Relaxed structures from a DFT study of these cases:
- the reaction ZnCl2* + pyridine(g) → ZnCl2(py)* (py = pyridine) at a top Zn atom (originally bonded to 3 O) on bare wurtzite ZnO(10-10)
- the reaction ZnCl2(py)* + 2 H* (on O) → Zn vacancy holding 2 H + ZnCl2(py)(g) (py = pyridine) at a top Zn atom (originally bonded to 3 O) on bare wurtzite ZnO(10-10)
- the reaction Zn* + 2 HCl(g) + pyridine(g) → Zn vacancy holding 2 H + ZnCl2(py)(g) (py = pyridine) at a top Zn atom (originally bonded to 3 O) on bare wurtzite ZnO(10-10)
- the etch reaction ZnO(s) + 2 HCl(g) + pyridine(g) → ZnCl2(py)(g) + H2O(g) (py = pyridine) of bulk ZnO (P63mc)
- a top Zn atom (originally bonded to 3 O) carrying 2 Cl (the surface has 2 H on its O atoms) on bare wurtzite ZnO(10-10)
- a top Zn atom (originally bonded to 3 O) carrying 2 Cl and 1 py (the surface has 2 H on its O atoms; py = pyridine) on bare wurtzite ZnO(10-10)

They can include metastable forms and reference structures, such as a clean host or a free molecule. Learned potentials proposed many of the starting structures, and made any amorphous part.

A slab (C5Cl2H7NO64Zn64), relaxed in r2SCAN+rVV10 with the first 64 atoms held:
143
Lattice="12.232 0 0 -5.4269 10.9622 0 0 0 30" pbc="T T F"
O 2.527 0.332 6
O 8.643 0.332 6
O 4.228 3.072 6
O 10.344 3.072 6
O -0.187 5.813 6
O 5.929 5.813 6
O 1.514 8.554 6
O 7.63 8.554 6
Zn 0.992 1.289 6.344
Zn 7.108 1.289 6.344
Zn 2.693 4.03 6.344
Zn 8.809 4.03 6.344
Zn -1.722 6.77 6.344
Zn 4.394 6.77 6.344
Zn -0.02 9.511 6.344
Zn 6.096 9.511 6.344
Zn 3.892 1.382 6.815
Zn 10.008 1.382 6.815
Zn -0.522 4.123 6.815
Zn 5.593 4.123 6.815
Zn 1.179 6.863 6.815
Zn 7.295 6.863 6.815
Zn -3.236 9.604 6.815
Zn 2.88 9.604 6.815
O 5.562 0.35 6.964
O 11.678 0.35 6.964
O 1.147 3.091 6.964
O 7.263 3.091 6.964
O 2.848 5.832 6.964
O 8.964 5.832 6.964
O -1.566 8.572 6.964
O 4.55 8.572 6.964
O 3.349 1.715 8.765
O 9.465 1.715 8.765
O -1.066 4.455 8.765
O 5.05 4.455 8.765
O 0.635 7.196 8.765
O 6.751 7.196 8.765
O -3.779 9.936 8.765
O 2.336 9.936 8.765
Zn 6.102 0.01 8.878
Zn 12.218 0.01 8.878
Zn 1.687 2.75 8.878
Zn 7.803 2.75 8.878
Zn 3.389 5.491 8.878
Zn 9.505 5.491 8.878
Zn -1.026 8.231 8.878
Zn 5.09 8.231 8.878
Zn 3.021 0.02 9.675
Zn 9.136 0.02 9.675
Zn 4.722 2.76 9.675
Zn 10.838 2.76 9.675
Zn 0.307 5.501 9.675
Zn 6.423 5.501 9.675
Zn 2.008 8.242 9.675
Zn 8.124 8.242 9.675
O 0.285 1.722 9.758
O 6.401 1.722 9.758
O 1.986 4.463 9.758
O 8.102 4.463 9.758
O -2.428 7.203 9.758
O 3.688 7.203 9.758
O -0.727 9.944 9.758
O 5.389 9.944 9.758
O 8.571 0.368 11.546
O 7.589 8.566 11.523
O 2.493 0.357 11.567
Zn 0.817 1.4 11.631
O 4.221 3.07 11.618
O 10.306 3.09 11.559
Zn 2.546 4.123 11.646
Zn 8.614 4.128 11.641
O -0.191 5.824 11.558
O 5.911 5.827 11.563
Zn -1.871 6.85 11.622
Zn 4.237 6.859 11.629
O 1.478 8.574 11.555
Zn -0.187 9.625 11.634
Zn 5.928 9.598 11.618
Zn 6.885 1.414 11.654
Zn -3.196 9.558 12.342
Zn 9.954 1.392 12.439
Zn -0.51 4.112 12.426
Zn 1.208 6.857 12.436
Zn 2.853 9.632 12.438
O 11.634 0.358 12.512
Zn 5.597 4.166 12.544
O 8.992 5.821 12.528
Zn 7.321 6.867 12.494
O -1.548 8.545 12.54
O 4.513 8.594 12.514
O 5.534 0.343 12.576
Zn 3.852 1.368 12.55
O 1.158 3.08 12.565
O 7.253 3.09 12.573
O 2.868 5.822 12.571
O -3.827 9.827 14.218
O -1.103 4.483 14.313
O 0.622 7.247 14.327
O 6.872 7.288 14.305
Zn 5.153 8.109 14.34
Zn -0.008 0.053 14.371
O 9.428 1.691 14.372
Zn 9.395 5.491 14.449
O 2.32 9.975 14.357
Zn 6.015 0.024 14.519
O 3.289 1.614 14.489
Zn 1.676 2.764 14.531
Zn 7.73 2.789 14.527
O 5.106 4.501 14.471
Zn 3.408 5.496 14.537
Zn -1.049 8.325 14.459
H -4.14 8.938 14.5
Zn -1.266 2.694 14.908
Zn 0.423 5.445 14.943
Zn 2.179 8.157 14.936
Zn 4.828 2.68 15.005
Zn 3.868 10.864 15.024
O 0.252 1.7 15.275
O 1.969 4.487 15.305
O 8.088 4.462 15.342
Zn 6.603 5.641 15.286
O 3.732 7.238 15.297
O 5.485 9.867 15.272
O 6.378 1.707 15.358
O -2.134 7.028 15.398
O -0.786 9.963 15.373
Zn -2.465 10.816 15.381
H -2.71 7.361 16.093
Zn 6.322 9.153 16.899
Cl -3.891 10.228 17.279
H 8.148 1.574 17.425
Cl 6.487 6.942 17.392
H 0.903 10.832 17.513
C 8.382 0.531 17.602
C 9.696 0.11 17.741
H 10.527 0.806 17.679
C 1.936 10.54 17.67
C 2.278 9.216 17.898
N 4.603 9.776 17.913
H 1.518 8.447 17.972
C 3.623 8.87 18.001
H 3.938 7.838 18.099

A slab (C5Cl2H7NO64Zn64), relaxed in r2SCAN+rVV10 with the first 64 atoms held:
143
Lattice="12.232 0 0 -5.4269 10.9622 0 0 0 30" pbc="T T F"
O 2.527 0.332 6
O 8.643 0.332 6
O 4.228 3.072 6
O 10.344 3.072 6
O -0.187 5.813 6
O 5.929 5.813 6
O 1.514 8.554 6
O 7.63 8.554 6
Zn 0.992 1.289 6.344
Zn 7.108 1.289 6.344
Zn 2.693 4.03 6.344
Zn 8.809 4.03 6.344
Zn -1.722 6.77 6.344
Zn 4.394 6.77 6.344
Zn -0.02 9.511 6.344
Zn 6.096 9.511 6.344
Zn 3.892 1.382 6.815
Zn 10.008 1.382 6.815
Zn -0.522 4.123 6.815
Zn 5.593 4.123 6.815
Zn 1.179 6.863 6.815
Zn 7.295 6.863 6.815
Zn -3.236 9.604 6.815
Zn 2.88 9.604 6.815
O 5.562 0.35 6.964
O 11.678 0.35 6.964
O 1.147 3.091 6.964
O 7.263 3.091 6.964
O 2.848 5.832 6.964
O 8.964 5.832 6.964
O -1.566 8.572 6.964
O 4.55 8.572 6.964
O 3.349 1.715 8.765
O 9.465 1.715 8.765
O -1.066 4.455 8.765
O 5.05 4.455 8.765
O 0.635 7.196 8.765
O 6.751 7.196 8.765
O -3.779 9.936 8.765
O 2.336 9.936 8.765
Zn 6.102 0.01 8.878
Zn 12.218 0.01 8.878
Zn 1.687 2.75 8.878
Zn 7.803 2.75 8.878
Zn 3.389 5.491 8.878
Zn 9.505 5.491 8.878
Zn -1.026 8.231 8.878
Zn 5.09 8.231 8.878
Zn 3.021 0.02 9.675
Zn 9.136 0.02 9.675
Zn 4.722 2.76 9.675
Zn 10.838 2.76 9.675
Zn 0.307 5.501 9.675
Zn 6.423 5.501 9.675
Zn 2.008 8.242 9.675
Zn 8.124 8.242 9.675
O 0.285 1.722 9.758
O 6.401 1.722 9.758
O 1.986 4.463 9.758
O 8.102 4.463 9.758
O -2.428 7.203 9.758
O 3.688 7.203 9.758
O -0.727 9.944 9.758
O 5.389 9.944 9.758
O 7.589 8.568 11.527
O 2.496 0.359 11.56
O 8.586 0.365 11.555
Zn 0.811 1.382 11.644
Zn 6.901 1.401 11.635
O 4.215 3.071 11.616
O 10.318 3.087 11.567
Zn 2.537 4.122 11.64
Zn 8.632 4.118 11.615
O -0.208 5.819 11.561
O 5.898 5.829 11.551
Zn -1.884 6.862 11.613
Zn 4.239 6.891 11.648
O 1.483 8.564 11.557
Zn -0.174 9.629 11.633
Zn 5.919 9.6 11.65
Zn 10.014 1.359 12.418
Zn -0.51 4.119 12.448
Zn 1.198 6.849 12.442
Zn -3.211 9.571 12.366
Zn 2.871 9.608 12.441
Zn 3.865 1.355 12.528
O 7.24 3.11 12.542
Zn 5.575 4.18 12.519
O 8.955 5.815 12.497
Zn 7.279 6.892 12.505
O -1.55 8.559 12.498
O 11.672 0.341 12.567
O 5.552 0.354 12.567
O 1.151 3.081 12.561
O 2.869 5.818 12.563
O 4.525 8.589 12.565
O -3.798 9.874 14.248
O 9.436 1.735 14.333
O 0.603 7.189 14.334
O 6.763 7.228 14.302
O 2.282 9.953 14.344
Zn 7.717 2.661 14.388
O -1.104 4.499 14.369
Zn -2.73 5.653 14.36
Zn -1.072 8.271 14.425
Zn 6.024 0.021 14.519
O 3.33 1.588 14.474
Zn 1.708 2.716 14.496
O 5.142 4.479 14.486
Zn 3.427 5.503 14.502
Zn 5.148 8.224 14.533
Zn 6.756 10.931 14.532
H -3.942 8.961 14.574
Zn -1.216 2.658 14.882
Zn 2.156 8.14 14.947
Zn 3.834 10.879 14.94
Zn 4.826 2.662 15.014
Zn 0.493 5.393 14.996
O -2.54 7.318 15.188
O 0.297 1.695 15.287
O 2.048 4.421 15.293
O 8.15 4.424 15.256
Zn 6.508 5.662 15.284
O 3.699 7.204 15.336
O -0.714 9.899 15.337
O 5.356 9.949 15.343
O 6.398 1.717 15.357
Zn -2.371 10.797 15.369
H 8.329 4.338 16.201
Zn -3.204 7.752 16.889
Cl -3.419 9.996 17.348
Cl 7.262 6.381 17.484
H 0.528 4.467 17.698
C 0.281 5.522 17.732
H 2.33 6.206 17.661
C 1.288 6.492 17.741
H -1.856 5.222 17.768
C -1.04 5.937 17.779
N -1.396 7.231 17.819
C 0.92 7.827 17.816
C -0.431 8.158 17.847
H 1.665 8.613 17.845
H -0.759 9.189 17.851

A slab (C5Cl2H7NO64Zn64), relaxed in r2SCAN+rVV10 with the first 64 atoms held:
143
Lattice="12.232 0 0 -5.4269 10.9622 0 0 0 30" pbc="T T F"
O 2.527 0.332 6
O 8.643 0.332 6
O 4.228 3.072 6
O 10.344 3.072 6
O -0.187 5.813 6
O 5.929 5.813 6
O 1.514 8.554 6
O 7.63 8.554 6
Zn 0.992 1.289 6.344
Zn 7.108 1.289 6.344
Zn 2.693 4.03 6.344
Zn 8.809 4.03 6.344
Zn -1.722 6.77 6.344
Zn 4.394 6.77 6.344
Zn -0.02 9.511 6.344
Zn 6.096 9.511 6.344
Zn 3.892 1.382 6.815
Zn 10.008 1.382 6.815
Zn -0.522 4.123 6.815
Zn 5.593 4.123 6.815
Zn 1.179 6.863 6.815
Zn 7.295 6.863 6.815
Zn -3.236 9.604 6.815
Zn 2.88 9.604 6.815
O 5.562 0.35 6.964
O 11.678 0.35 6.964
O 1.147 3.091 6.964
O 7.263 3.091 6.964
O 2.848 5.832 6.964
O 8.964 5.832 6.964
O -1.566 8.572 6.964
O 4.55 8.572 6.964
O 3.349 1.715 8.765
O 9.465 1.715 8.765
O -1.066 4.455 8.765
O 5.05 4.455 8.765
O 0.635 7.196 8.765
O 6.751 7.196 8.765
O -3.779 9.936 8.765
O 2.336 9.936 8.765
Zn 6.102 0.01 8.878
Zn 12.218 0.01 8.878
Zn 1.687 2.75 8.878
Zn 7.803 2.75 8.878
Zn 3.389 5.491 8.878
Zn 9.505 5.491 8.878
Zn -1.026 8.231 8.878
Zn 5.09 8.231 8.878
Zn 3.021 0.02 9.675
Zn 9.136 0.02 9.675
Zn 4.722 2.76 9.675
Zn 10.838 2.76 9.675
Zn 0.307 5.501 9.675
Zn 6.423 5.501 9.675
Zn 2.008 8.242 9.675
Zn 8.124 8.242 9.675
O 0.285 1.722 9.758
O 6.401 1.722 9.758
O 1.986 4.463 9.758
O 8.102 4.463 9.758
O -2.428 7.203 9.758
O 3.688 7.203 9.758
O -0.727 9.944 9.758
O 5.389 9.944 9.758
O 5.894 5.825 11.548
O 7.591 8.571 11.528
O 2.494 0.358 11.561
O 8.592 0.378 11.553
Zn 0.811 1.383 11.644
Zn 6.899 1.401 11.637
O 4.208 3.062 11.616
O 10.322 3.089 11.569
Zn 2.533 4.117 11.64
Zn 8.634 4.116 11.614
O -0.21 5.818 11.561
Zn -1.884 6.863 11.612
Zn 4.238 6.889 11.649
O 1.483 8.569 11.556
Zn -0.177 9.631 11.635
Zn 5.922 9.603 11.65
Zn 10.019 1.365 12.429
Zn 1.197 6.85 12.432
Zn -3.214 9.573 12.375
Zn 2.879 9.618 12.425
Zn 3.86 1.349 12.537
O 7.241 3.112 12.541
Zn -0.51 4.12 12.455
Zn 5.571 4.173 12.51
O 8.956 5.815 12.495
Zn 7.279 6.889 12.496
O -1.552 8.559 12.502
O 11.675 0.342 12.573
O 5.551 0.354 12.571
O 1.15 3.078 12.571
O 2.864 5.815 12.556
O 4.526 8.59 12.558
O 9.443 1.75 14.345
O 0.607 7.193 14.328
O 6.759 7.217 14.291
O -3.785 9.879 14.264
O 2.297 9.974 14.325
Zn 7.719 2.671 14.389
O -1.108 4.513 14.374
Zn -2.74 5.662 14.361
Zn -1.078 8.263 14.426
Zn 6.031 0.02 14.525
O 3.326 1.562 14.491
Zn 1.709 2.701 14.505
O 5.119 4.461 14.469
Zn 3.415 5.497 14.497
Zn 5.154 8.227 14.528
Zn 6.767 10.937 14.538
H -3.925 8.964 14.585
Zn -1.213 2.678 14.909
Zn 2.171 8.158 14.893
Zn 3.847 10.89 14.943
Zn 4.819 2.647 15.013
Zn 0.497 5.394 14.987
O -2.559 7.329 15.194
O 0.291 1.697 15.309
O 2.043 4.413 15.295
O 8.132 4.443 15.262
Zn 6.459 5.652 15.271
O 3.692 7.205 15.31
O 5.364 9.949 15.338
O 6.402 1.722 15.355
O -0.68 9.873 15.353
Zn -2.342 10.762 15.4
H 8.325 4.342 16.201
Zn -3.322 7.673 16.876
H -0.481 8.181 17.319
H 1.556 6.711 17.404
Cl -3.35 9.908 17.385
Cl 7.034 6.431 17.453
C 0.573 6.311 17.627
C -0.547 7.133 17.605
H 1.265 4.292 17.905
C 0.414 4.96 17.935
N -1.776 6.672 17.882
C -1.919 5.384 18.222
C -0.856 4.494 18.254
H -1.021 3.457 18.517
H 9.3 5.072 18.458

A slab (C5Cl2H7NO64Zn64), relaxed in r2SCAN+rVV10 with the first 64 atoms held:
143
Lattice="12.232 0 0 -5.4269 10.9622 0 0 0 30" pbc="T T F"
O 2.527 0.332 6
O 8.643 0.332 6
O 4.228 3.072 6
O 10.344 3.072 6
O -0.187 5.813 6
O 5.929 5.813 6
O 1.514 8.554 6
O 7.63 8.554 6
Zn 0.992 1.289 6.344
Zn 7.108 1.289 6.344
Zn 2.693 4.03 6.344
Zn 8.809 4.03 6.344
Zn -1.722 6.77 6.344
Zn 4.394 6.77 6.344
Zn -0.02 9.511 6.344
Zn 6.096 9.511 6.344
Zn 3.892 1.382 6.815
Zn 10.008 1.382 6.815
Zn -0.522 4.123 6.815
Zn 5.593 4.123 6.815
Zn 1.179 6.863 6.815
Zn 7.295 6.863 6.815
Zn -3.236 9.604 6.815
Zn 2.88 9.604 6.815
O 5.562 0.35 6.964
O 11.678 0.35 6.964
O 1.147 3.091 6.964
O 7.263 3.091 6.964
O 2.848 5.832 6.964
O 8.964 5.832 6.964
O -1.566 8.572 6.964
O 4.55 8.572 6.964
O 3.349 1.715 8.765
O 9.465 1.715 8.765
O -1.066 4.455 8.765
O 5.05 4.455 8.765
O 0.635 7.196 8.765
O 6.751 7.196 8.765
O -3.779 9.936 8.765
O 2.336 9.936 8.765
Zn 6.102 0.01 8.878
Zn 12.218 0.01 8.878
Zn 1.687 2.75 8.878
Zn 7.803 2.75 8.878
Zn 3.389 5.491 8.878
Zn 9.505 5.491 8.878
Zn -1.026 8.231 8.878
Zn 5.09 8.231 8.878
Zn 3.021 0.02 9.675
Zn 9.136 0.02 9.675
Zn 4.722 2.76 9.675
Zn 10.838 2.76 9.675
Zn 0.307 5.501 9.675
Zn 6.423 5.501 9.675
Zn 2.008 8.242 9.675
Zn 8.124 8.242 9.675
O 0.285 1.722 9.758
O 6.401 1.722 9.758
O 1.986 4.463 9.758
O 8.102 4.463 9.758
O -2.428 7.203 9.758
O 3.688 7.203 9.758
O -0.727 9.944 9.758
O 5.389 9.944 9.758
O 7.618 8.576 11.543
O 2.511 0.34 11.573
O 8.609 0.359 11.552
Zn 0.841 1.376 11.638
Zn 6.921 1.374 11.616
O 4.175 3.086 11.56
O 10.307 3.066 11.575
Zn 8.648 4.147 11.611
O -0.213 5.817 11.566
O 5.91 5.829 11.566
Zn -1.887 6.883 11.632
Zn 4.231 6.853 11.636
O 1.474 8.573 11.555
Zn -0.206 9.624 11.634
Zn 5.953 9.6 11.62
Zn 2.502 4.133 11.655
Zn -0.525 4.104 12.444
Zn 1.175 6.869 12.446
Zn 2.896 9.601 12.413
Zn 10.014 1.347 12.467
Zn 3.869 1.401 12.506
O 7.239 3.097 12.47
Zn 5.552 4.127 12.463
O 8.971 5.829 12.521
Zn 7.31 6.905 12.507
O -1.553 8.566 12.55
O 4.557 8.577 12.532
Zn -3.256 9.58 12.535
O 11.676 0.331 12.561
O 5.549 0.361 12.554
O 1.142 3.069 12.592
O 2.843 5.832 12.58
Zn 7.855 2.795 14.291
O 6.772 7.196 14.346
O 2.345 9.916 14.287
Zn 0.113 0.033 14.422
O 3.42 1.726 14.44
O 9.478 1.665 14.387
O 5.048 4.396 14.384
O -1.111 4.49 14.35
Zn 9.437 5.54 14.441
O 0.584 7.203 14.367
Zn 5.118 8.115 14.388
O -3.738 9.952 14.37
Zn 0.664 10.943 14.434
Zn 1.709 2.709 14.544
Zn 3.402 5.477 14.536
Zn -1.073 8.293 14.481
Zn 0.484 5.378 14.919
Zn 6.573 5.443 14.913
Zn -1.247 2.693 15.006
Zn 2.148 8.137 14.96
Zn -2.239 10.844 15.011
H -3.315 7.766 15.159
Zn 3.653 10.946 15.249
O 6.552 1.701 15.259
Zn 4.843 2.703 15.308
O 2.003 4.434 15.342
O 8.101 4.422 15.253
O 3.707 7.212 15.317
O -2.498 7.252 15.278
O 5.372 9.951 15.31
O 0.278 1.699 15.357
O -0.65 9.94 15.365
H 5.632 9.745 16.215
Zn 7.134 1.869 17.094
Cl 2.762 10.79 17.424
H 10.095 1.611 17.567
C 9.931 2.677 17.668
Cl 5.115 2.814 17.684
N 8.648 3.075 17.74
H -0.224 3.189 17.665
C -1.238 3.564 17.741
C 8.394 4.38 17.902
C -1.513 4.919 17.914
H 7.348 4.656 17.95
C 9.401 5.329 18.011
H -0.707 5.642 17.975
H -3.087 6.373 18.123

A slab (C5Cl2H7NO64Zn64), relaxed in r2SCAN+rVV10 with the first 64 atoms held:
143
Lattice="12.232 0 0 -5.4269 10.9622 0 0 0 30" pbc="T T F"
O 2.527 0.332 6
O 8.643 0.332 6
O 4.228 3.072 6
O 10.344 3.072 6
O -0.187 5.813 6
O 5.929 5.813 6
O 1.514 8.554 6
O 7.63 8.554 6
Zn 0.992 1.289 6.344
Zn 7.108 1.289 6.344
Zn 2.693 4.03 6.344
Zn 8.809 4.03 6.344
Zn -1.722 6.77 6.344
Zn 4.394 6.77 6.344
Zn -0.02 9.511 6.344
Zn 6.096 9.511 6.344
Zn 3.892 1.382 6.815
Zn 10.008 1.382 6.815
Zn -0.522 4.123 6.815
Zn 5.593 4.123 6.815
Zn 1.179 6.863 6.815
Zn 7.295 6.863 6.815
Zn -3.236 9.604 6.815
Zn 2.88 9.604 6.815
O 5.562 0.35 6.964
O 11.678 0.35 6.964
O 1.147 3.091 6.964
O 7.263 3.091 6.964
O 2.848 5.832 6.964
O 8.964 5.832 6.964
O -1.566 8.572 6.964
O 4.55 8.572 6.964
O 3.349 1.715 8.765
O 9.465 1.715 8.765
O -1.066 4.455 8.765
O 5.05 4.455 8.765
O 0.635 7.196 8.765
O 6.751 7.196 8.765
O -3.779 9.936 8.765
O 2.336 9.936 8.765
Zn 6.102 0.01 8.878
Zn 12.218 0.01 8.878
Zn 1.687 2.75 8.878
Zn 7.803 2.75 8.878
Zn 3.389 5.491 8.878
Zn 9.505 5.491 8.878
Zn -1.026 8.231 8.878
Zn 5.09 8.231 8.878
Zn 3.021 0.02 9.675
Zn 9.136 0.02 9.675
Zn 4.722 2.76 9.675
Zn 10.838 2.76 9.675
Zn 0.307 5.501 9.675
Zn 6.423 5.501 9.675
Zn 2.008 8.242 9.675
Zn 8.124 8.242 9.675
O 0.285 1.722 9.758
O 6.401 1.722 9.758
O 1.986 4.463 9.758
O 8.102 4.463 9.758
O -2.428 7.203 9.758
O 3.688 7.203 9.758
O -0.727 9.944 9.758
O 5.389 9.944 9.758
O 4.157 3.075 11.55
O 5.905 5.864 11.55
O 2.532 0.342 11.582
O 8.611 0.347 11.555
Zn 6.909 1.336 11.6
Zn 0.861 1.379 11.633
O 10.322 3.069 11.57
Zn 8.674 4.155 11.589
O -0.226 5.822 11.565
Zn -1.911 6.875 11.644
Zn 4.217 6.872 11.643
O 7.622 8.549 11.558
O 1.489 8.591 11.569
Zn -0.201 9.635 11.648
Zn 5.957 9.577 11.618
Zn 2.497 4.138 11.656
Zn 10.051 1.325 12.422
O 7.212 3.112 12.357
Zn 5.533 4.155 12.408
Zn 1.155 6.882 12.447
O 11.705 0.313 12.543
Zn 3.889 1.404 12.529
Zn -0.52 4.113 12.452
O -1.551 8.56 12.546
Zn -3.251 9.577 12.527
Zn 2.9 9.612 12.471
O 5.564 0.358 12.603
O 1.142 3.069 12.599
O 2.821 5.844 12.565
O 8.96 5.806 12.559
Zn 7.295 6.889 12.552
O 4.565 8.579 12.566
Zn 7.853 2.716 14.095
O 9.508 1.682 14.317
O 5.021 4.425 14.289
Zn 0.12 0.013 14.412
O -1.124 4.485 14.36
O 6.773 7.115 14.407
O 0.575 7.209 14.374
Zn 5.14 8.095 14.423
O -3.722 9.942 14.367
O 2.366 9.957 14.358
Zn 6.117 0.04 14.534
O 3.448 1.746 14.479
Zn 1.727 2.72 14.547
Zn 3.383 5.487 14.519
Zn 9.396 5.476 14.478
Zn -1.094 8.289 14.483
Zn -1.21 2.671 14.963
Zn 0.459 5.392 14.953
Zn 6.521 5.375 15.028
Zn 2.141 8.154 14.953
Zn -2.233 10.854 15.004
H -3.345 7.725 15.137
Zn 9.105 0.047 15.305
O 0.304 1.681 15.345
O 6.585 1.793 15.27
Zn 4.895 2.755 15.274
O 8.064 4.271 15.279
O 1.99 4.447 15.345
O -2.524 7.216 15.253
O 3.69 7.214 15.312
O 5.377 9.948 15.312
O -0.65 9.936 15.36
H 5.652 9.776 16.221
Zn 7.61 2.763 16.763
Cl 8.451 0.545 17.435
Cl 5.589 3.757 17.414
H 10.497 2.039 17.574
C 10.48 3.119 17.669
H 0.377 3.351 17.69
N 9.262 3.687 17.699
C -0.579 3.854 17.769
C 9.185 5.015 17.863
C -0.668 5.232 17.934
H 8.188 5.438 17.862
C -1.925 5.819 17.995
H 0.232 5.832 18.019
H -2.045 6.888 18.102

A slab (C5Cl2H7NO64Zn64), relaxed in r2SCAN+rVV10 with the first 64 atoms held:
143
Lattice="12.232 0 0 -5.4269 10.9622 0 0 0 30" pbc="T T F"
O 2.527 0.332 6
O 8.643 0.332 6
O 4.228 3.072 6
O 10.344 3.072 6
O -0.187 5.813 6
O 5.929 5.813 6
O 1.514 8.554 6
O 7.63 8.554 6
Zn 0.992 1.289 6.344
Zn 7.108 1.289 6.344
Zn 2.693 4.03 6.344
Zn 8.809 4.03 6.344
Zn -1.722 6.77 6.344
Zn 4.394 6.77 6.344
Zn -0.02 9.511 6.344
Zn 6.096 9.511 6.344
Zn 3.892 1.382 6.815
Zn 10.008 1.382 6.815
Zn -0.522 4.123 6.815
Zn 5.593 4.123 6.815
Zn 1.179 6.863 6.815
Zn 7.295 6.863 6.815
Zn -3.236 9.604 6.815
Zn 2.88 9.604 6.815
O 5.562 0.35 6.964
O 11.678 0.35 6.964
O 1.147 3.091 6.964
O 7.263 3.091 6.964
O 2.848 5.832 6.964
O 8.964 5.832 6.964
O -1.566 8.572 6.964
O 4.55 8.572 6.964
O 3.349 1.715 8.765
O 9.465 1.715 8.765
O -1.066 4.455 8.765
O 5.05 4.455 8.765
O 0.635 7.196 8.765
O 6.751 7.196 8.765
O -3.779 9.936 8.765
O 2.336 9.936 8.765
Zn 6.102 0.01 8.878
Zn 12.218 0.01 8.878
Zn 1.687 2.75 8.878
Zn 7.803 2.75 8.878
Zn 3.389 5.491 8.878
Zn 9.505 5.491 8.878
Zn -1.026 8.231 8.878
Zn 5.09 8.231 8.878
Zn 3.021 0.02 9.675
Zn 9.136 0.02 9.675
Zn 4.722 2.76 9.675
Zn 10.838 2.76 9.675
Zn 0.307 5.501 9.675
Zn 6.423 5.501 9.675
Zn 2.008 8.242 9.675
Zn 8.124 8.242 9.675
O 0.285 1.722 9.758
O 6.401 1.722 9.758
O 1.986 4.463 9.758
O 8.102 4.463 9.758
O -2.428 7.203 9.758
O 3.688 7.203 9.758
O -0.727 9.944 9.758
O 5.389 9.944 9.758
O 4.16 3.076 11.55
O 5.905 5.871 11.546
O 2.528 0.336 11.581
O 8.611 0.343 11.556
Zn 6.909 1.331 11.597
Zn 0.86 1.379 11.632
O 10.323 3.069 11.57
Zn 8.674 4.155 11.589
O -0.225 5.827 11.563
Zn -1.91 6.88 11.641
Zn 4.217 6.875 11.644
O 7.619 8.533 11.565
O 1.493 8.595 11.572
Zn -0.197 9.639 11.649
Zn 5.957 9.568 11.618
Zn 2.5 4.14 11.655
Zn 10.053 1.323 12.416
O 7.21 3.108 12.35
Zn -0.517 4.117 12.449
Zn 5.54 4.166 12.401
Zn 1.155 6.886 12.448
O 11.705 0.308 12.539
Zn 3.886 1.399 12.516
O 8.961 5.809 12.549
O -1.548 8.564 12.545
Zn -3.256 9.57 12.523
Zn 2.904 9.613 12.482
O 5.566 0.361 12.613
O 1.143 3.07 12.593
O 2.82 5.847 12.563
Zn 7.286 6.876 12.579
O 4.568 8.577 12.579
Zn 7.849 2.707 14.086
O 9.507 1.678 14.309
O 5.022 4.437 14.273
Zn 0.117 0.011 14.406
O -1.117 4.491 14.356
O 6.767 7.072 14.437
O 0.579 7.213 14.378
Zn 5.151 8.079 14.433
O -3.729 9.933 14.365
O 2.368 9.967 14.372
Zn 6.12 0.052 14.549
O 3.435 1.738 14.468
Zn 1.719 2.724 14.541
Zn 3.383 5.492 14.514
Zn 9.4 5.488 14.461
Zn -1.087 8.295 14.479
Zn -1.215 2.677 14.953
Zn 0.461 5.395 14.962
Zn 2.144 8.16 14.954
Zn -2.238 10.846 14.998
H -3.346 7.737 15.124
Zn 4.908 2.751 15.189
O 8.097 4.264 15.248
Zn 6.496 5.356 15.152
O -2.525 7.227 15.243
Zn 9.118 0.051 15.312
O 0.298 1.681 15.334
O 6.579 1.813 15.299
O 1.995 4.447 15.343
O 3.687 7.215 15.32
O 5.38 9.941 15.319
O -0.65 9.942 15.365
H 5.665 9.772 16.224
Zn 7.692 2.851 16.743
Cl 5.751 4.049 17.338
Cl 8.487 0.645 17.432
H 10.572 2.079 17.608
C 10.587 3.161 17.672
H 0.489 3.329 17.696
N 9.386 3.766 17.672
C -0.45 3.862 17.757
C 9.35 5.1 17.789
H 8.368 5.556 17.761
C -0.497 5.247 17.878
C -1.736 5.874 17.907
H 0.421 5.82 17.954
H -1.826 6.949 17.975

A molecule (C5Cl2H5NZn), relaxed in r2SCAN+rVV10:
14
C5Cl2H5NZn
Zn 1.222 -2.379 0.653
Cl 2.954 -2.595 -0.56
Cl 0.085 -3.315 2.185
N 0.311 -0.61 0.165
C 0.831 0.177 -0.787
C 0.245 1.38 -1.141
C -0.913 1.779 -0.487
C -1.447 0.961 0.499
C -0.807 -0.229 0.799
H 1.735 -0.193 -1.257
H 0.693 1.988 -1.915
H -1.392 2.715 -0.742
H -2.348 1.235 1.032
H -1.171 -0.913 1.556
